Relaxed crystal structures

NaCr2O4 (Pnma), relaxed in r2SCAN+U+rVV10:
{"group": "Pnma", "cell": {"a": 8.938, "b": 2.918, "c": 10.373}, "sites": [["Na", "4c", 0.7573, 0.25, 0.6534], ["Cr", "4c", 0.4185, 0.25, 0.1045], ["Cr", "4c", 0.4369, 0.25, 0.6136], ["O", "4c", 0.2046, 0.25, 0.1502], ["O", "4c", 0.1131, 0.25, 0.4813], ["O", "4c", 0.5231, 0.25, 0.784], ["O", "4c", 0.4244, 0.25, 0.4281]]}

Cr2TaO6 (P42/mnm), relaxed in r2SCAN+U+rVV10:
{"group": "P4_2/mnm", "cell": {"a": 4.557, "c": 8.931}, "sites": [["Cr", "4e", 0, 0, 0.3336], ["Ta", "2a", 0, 0, 0], ["O", "4f", 0.3081, 0.3081, 0], ["O", "8j", 0.3001, 0.3001, 0.3329]]}

Cr2TaO6 (C2/m), relaxed in r2SCAN+U+rVV10:
{"group": "C2/m", "cell": {"a": 8.747, "b": 6.471, "c": 7.094, "beta": 112.21}, "sites": [["Ta", "2a", 0, 0, 0], ["Ta", "2c", 0, 0, 0.5], ["Cr", "4i", 0.3411, 0, 0.3303], ["Cr", "4i", 0.3385, 0, 0.829], ["O", "4i", 0.5676, 0, 0.3705], ["O", "4i", 0.107, 0, 0.298], ["O", "4i", 0.235, 0, 0.0296], ["O", "4g", 0, 0.3057, 0], ["O", "8j", 0.3347, 0.3019, 0.3329]]}

Cr2TaO6 (P21), relaxed in r2SCAN+U+rVV10:
{"group": "P2_1", "cell": {"a": 5.458, "b": 4.558, "c": 7.484, "beta": 94.27}, "sites": [["Ta", "2a", 0.9087, 0, 0.1763], ["Cr", "2a", 0.2616, 0.0035, 0.4952], ["Cr", "2a", 0.5836, -0.0057, 0.8291], ["O", "2a", 0.1165, 0.3045, 0.0648], ["O", "2a", 0.7086, 0.6918, 0.2726], ["O", "2a", 0.4522, 0.3033, 0.3971], ["O", "2a", 0.0484, 0.7029, 0.5965], ["O", "2a", 0.7852, 0.3005, 0.7359], ["O", "2a", 0.3861, 0.6951, 0.9372]]}

Cr2TaO6 (P21), relaxed in HSE06+D3:
{"group": "P2_1", "cell": {"a": 5.44, "b": 4.54, "c": 7.428, "beta": 94.37}, "sites": [["Ta", "2a", 0.9077, 0, 0.1759], ["Cr", "2a", 0.258, 0.0019, 0.4954], ["Cr", "2a", 0.5836, -0.0065, 0.826], ["O", "2a", 0.1194, 0.305, 0.0668], ["O", "2a", 0.7059, 0.694, 0.2716], ["O", "2a", 0.4494, 0.3094, 0.3904], ["O", "2a", 0.0502, 0.6999, 0.5974], ["O", "2a", 0.7859, 0.2979, 0.7386], ["O", "2a", 0.3863, 0.6993, 0.9397]]}

Cr2MoO6 (P42/mnm), relaxed in r2SCAN+U+rVV10:
{"group": "P4_2/mnm", "cell": {"a": 4.569, "c": 8.837}, "sites": [["Mo", "2a", 0, 0, 0], ["Cr", "4e", 0, 0, 0.335], ["O", "4f", 0.3002, 0.3002, 0], ["O", "8j", 0.3041, 0.3041, 0.3394]]}

Cr2VO6 (P21), relaxed in r2SCAN+U+rVV10:
{"group": "P2_1", "cell": {"a": 5.34, "b": 4.463, "c": 7.295, "beta": 95.05}, "sites": [["V", "2a", 0.9002, 0, 0.1695], ["Cr", "2a", 0.2518, 0.0281, 0.4942], ["Cr", "2a", 0.5894, 0.0184, 0.8336], ["O", "2a", 0.1123, 0.3228, 0.0528], ["O", "2a", 0.7078, 0.7264, 0.2704], ["O", "2a", 0.4483, 0.3292, 0.398], ["O", "2a", 0.0531, 0.7224, 0.6081], ["O", "2a", 0.7999, 0.3279, 0.741], ["O", "2a", 0.3762, 0.7175, 0.9292]]}

Cr2VO6 (Pna21), relaxed in r2SCAN+U+rVV10:
{"group": "Pna2_1", "cell": {"a": 8.978, "b": 8.652, "c": 4.46}, "sites": [["V", "4a", 0.8656, 0.0787, 0], ["Cr", "4a", 0.8812, 0.4133, 0.0287], ["Cr", "4a", 0.875, 0.7527, 0.0191], ["O", "4a", 0.0308, 0.0726, 0.3222], ["O", "4a", 0.7183, 0.0824, 0.7278], ["O", "4a", 0.0263, 0.4144, 0.3297], ["O", "4a", 0.7259, 0.4226, 0.7209], ["O", "4a", 0.0286, 0.7612, 0.3278], ["O", "4a", 0.7193, 0.7441, 0.7214]]}

Cr2TaO6 (Pna21), relaxed in r2SCAN+U+rVV10:
{"group": "Pna2_1", "cell": {"a": 9.115, "b": 8.933, "c": 4.559}, "sites": [["Ta", "4a", 0.8649, 0.0848, 0], ["Cr", "4a", 0.8833, 0.4174, -0.0017], ["Cr", "4a", 0.8785, 0.7474, 0.9968], ["O", "4a", 0.0249, 0.0815, 0.3055], ["O", "4a", 0.7175, 0.0808, 0.6898], ["O", "4a", 0.0268, 0.4156, 0.2998], ["O", "4a", 0.7277, 0.4136, 0.6973], ["O", "4a", 0.0254, 0.7529, 0.3], ["O", "4a", 0.7239, 0.7535, 0.6974]]}

Cr2TaO6 (Pbcn), relaxed in r2SCAN+U+rVV10:
{"group": "Pbcn", "cell": {"a": 4.483, "b": 16.565, "c": 4.947}, "sites": [["Cr", "4c", 0, 0.0509, 0.25], ["Ta", "4c", 0, 0.3879, 0.25], ["Cr", "4c", 0, 0.7182, 0.25], ["O", "8d", 0.2698, 0.1305, 0.4179], ["O", "8d", 0.2707, 0.4618, 0.4163], ["O", "8d", 0.2712, 0.7915, 0.418]]}
